Relaxed point defects in NbGa2 (Pnma)

Each is one defect in a periodic cell, named by the atoms that it adds and removes. Nearby atoms may have rearranged, and its site needn't be the most stable one. Unless it was free, the lattice is the bulk crystal's, which may come from another functional.

One interstitial O atom (Ga16Nb8O), relaxed in r2SCAN with the lattice free:
25
Lattice="5.684 0 9.2389 -0.0818 3.8465 -9.1889 0.1635 -0.0001 18.3778" pbc="T T T"
Nb 2.01 2.906 -3.515
Ga 2.003 2.906 -0.543
Nb 0.639 1.015 1.076
Ga 4.695 2.906 2.023
Ga 1.871 2.906 2.542
Nb 3.505 1.041 3.541
Ga 0.734 0.93 4.022
Ga 4.946 2.906 5.234
Nb 2.217 2.906 5.604
Ga 3.672 0.998 6.743
Ga 0.908 0.976 7.178
Nb 4.91 2.906 8.188
Ga 2.101 2.906 8.69
Ga 3.519 0.946 9.73
Nb 0.721 0.951 10.265
Ga 4.67 2.906 11.099
Ga 1.993 2.906 11.607
Nb 3.587 0.925 12.73
Ga 0.816 1.036 13.211
O 3.843 2.906 13.542
Ga 5.327 2.906 14.691
Ga 3.754 0.967 15.932
Ga 0.99 0.99 16.367
Nb 4.975 2.906 17.327
Ga 3.601 1.019 18.919
